Relaxed point defects in MgZn4S5 (I-4)

Each is one defect in a periodic cell, named by the atoms that it adds and removes. Nearby atoms may have rearranged, and its site needn't be the most stable one. Unless it was free, the lattice is the bulk crystal's, which may come from another functional.

Zn in place of one S atom (Mg5S24Zn21, charge -3, atomic moments summing to 0.5 μB), relaxed in r2SCAN:
50
Lattice="0 8.6051 -5.4467 8.6051 0 -5.4467 -4.3026 -4.3026 -8.1701" pbc="T T T"
Zn 1.604 3.496 -16.448
S 3.331 2.626 -15.178
S -0.076 4.308 -15.003
S 5.203 5.899 -14.766
Zn 2.595 0.873 -13.785
Mg 4.26 -4.064 -13.578
Zn -0.992 2.671 -13.613
Mg 4.287 4.058 -13.473
S 0.759 1.842 -12.42
Zn 3.943 -0.079 -12.255
S 2.424 -3.358 -12.196
S -2.632 3.508 -12.2
S 2.517 5.123 -12.18
S 6.16 3.394 -12.102
Zn 5.532 1.195 -11.147
Mg 0.142 0.022 -10.958
Zn -3.437 1.756 -10.869
Zn 1.644 3.358 -10.896
Zn 6.92 5.195 -10.886
Zn 3.425 6.883 -10.945
Zn -1.78 5.192 -10.81
Zn 3.549 -1.589 -10.626
S -1.641 1.009 -9.599
S 3.336 2.45 -9.645
S 5.132 6.043 -9.616
S -3.331 -2.369 -9.515
S -0.001 4.351 -9.514
S 1.626 -0.964 -9.309
S 6.986 0.845 -9.311
Mg 4.135 4.242 -8.302
Zn 2.554 0.852 -8.2
Zn -0.848 2.651 -8.155
Zn 0.81 6.066 -8.161
Zn 0.769 -2.684 -8.066
Zn 6.015 -0.897 -8.12
Zn 7.775 2.642 -8.053
Zn -2.615 -0.382 -7.892
S 5.892 3.409 -6.924
S -0.89 -1.819 -6.757
S 4.274 -0.001 -6.816
S 0.882 1.777 -6.81
S 2.478 5.22 -6.773
S -0.845 6.93 -6.757
Zn 5.141 1.752 -5.483
Mg -0.012 -0.027 -5.43
Zn 1.672 3.481 -5.427
S 3.396 2.579 -4.149
S 1.798 -0.88 -4.042
S 0.001 4.335 -4.045
Zn 2.524 0.931 -2.711

One interstitial Zn atom (Mg10S50Zn41, charge +2), relaxed in r2SCAN:
101
Lattice="-8.6051 -8.6051 -5.4467 -12.9077 4.3026 -2.7234 8.6051 0 -10.8934" pbc="T T T"
Zn -3.458 -6.872 -16.352
Zn -6.909 -5.173 -16.364
Zn -10.314 -3.464 -16.376
S -12.038 -2.565 -15.067
S -1.786 -7.724 -14.959
S -5.208 -6.066 -15.044
S -8.629 -4.332 -15.003
S -3.425 -2.531 -15.025
S -6.89 -0.875 -14.944
Zn 0.724 -2.547 -13.746
Zn -9.473 -6.027 -13.609
Zn -0.89 -6.015 -13.63
Mg -12.932 -4.318 -13.625
Mg -4.303 -4.319 -13.623
Zn -7.706 -2.765 -13.622
Zn -11.384 -0.9 -13.649
Zn -2.591 -0.846 -13.637
Zn -8.614 0.002 -13.632
Zn -5.846 0.904 -13.634
S -7.726 -6.834 -12.311
S -0.894 -1.773 -12.307
S -9.491 -1.719 -12.316
S -7.739 1.722 -12.313
S 0.88 1.768 -12.321
S -11.147 -5.182 -12.218
S -2.544 -5.205 -12.211
S -14.685 -3.409 -12.218
S -6.059 -3.424 -12.193
S 2.578 -3.425 -12.224
S -4.287 -0.018 -12.243
S -2.549 3.402 -12.221
Zn -3.464 -6.898 -10.882
Zn -15.521 -5.152 -10.912
Zn -6.912 -5.182 -10.893
Zn -1.741 -3.45 -10.91
Zn -13.8 -1.707 -10.899
Zn -5.166 -1.709 -10.877
Zn 3.391 -1.532 -10.901
Mg -0.023 0.018 -10.904
Zn -3.436 1.707 -10.892
Zn -10.366 -3.538 -10.809
Zn -6.873 3.553 -10.812
Mg -8.616 0 -10.704
S -13.812 -6.057 -9.602
S -5.204 -6.065 -9.584
S -17.224 -4.307 -9.554
S -12.032 -2.509 -9.59
S -3.421 -2.536 -9.588
S -5.209 2.517 -9.602
S -8.598 -4.29 -9.536
S -0.035 -4.285 -9.528
S 1.736 -0.877 -9.476
S -1.782 0.891 -9.483
S -6.813 -0.909 -9.446
S -10.417 0.921 -9.45
Zn -6.014 -7.741 -8.182
Zn -9.471 -5.998 -8.18
Mg -12.929 -4.297 -8.184
Mg -4.313 -4.3 -8.176
Zn -16.368 -2.61 -8.214
Zn 0.838 -2.592 -8.16
Zn -2.616 -0.857 -8.185
Zn -11.216 -0.847 -8.157
Zn -6.005 0.86 -8.153
Zn 2.584 0.882 -8.179
Zn -7.754 -2.606 -8.14
Zn -9.475 2.619 -8.14
S -7.73 -6.831 -6.883
S -18.136 -1.805 -6.911
S -9.507 -1.758 -6.857
S -0.903 -1.753 -6.879
S -7.72 1.775 -6.871
S -11.154 -5.182 -6.776
S -2.546 -5.189 -6.763
S -14.706 -3.405 -6.767
S -6.071 -3.404 -6.755
S -12.925 0.026 -6.813
S -4.3 0.018 -6.818
S 4.272 0.005 -6.812
Mg -8.597 -8.591 -5.464
Zn -6.922 -5.16 -5.492
Zn -10.326 -3.444 -5.473
Zn -1.699 -3.435 -5.489
Zn -13.669 -1.748 -5.549
Zn -5.16 -1.679 -5.476
Mg -8.607 0.016 -5.457
Mg -0.01 0.001 -5.456
Zn -12.033 1.716 -5.449
Zn -3.455 1.707 -5.441
S -3.394 -2.491 -4.183
S -13.802 2.56 -4.166
S -8.624 -4.326 -4.108
S -1.769 0.911 -4.051
S -6.831 -0.886 -4.046
S 1.751 -0.878 -4.035
S -10.375 0.895 -4.039
Mg -4.308 -4.302 -2.941
Zn -2.603 -0.831 -2.76
Zn -6.024 0.887 -2.749
Zn -9.465 2.61 -2.734
S -4.299 0.033 -1.398
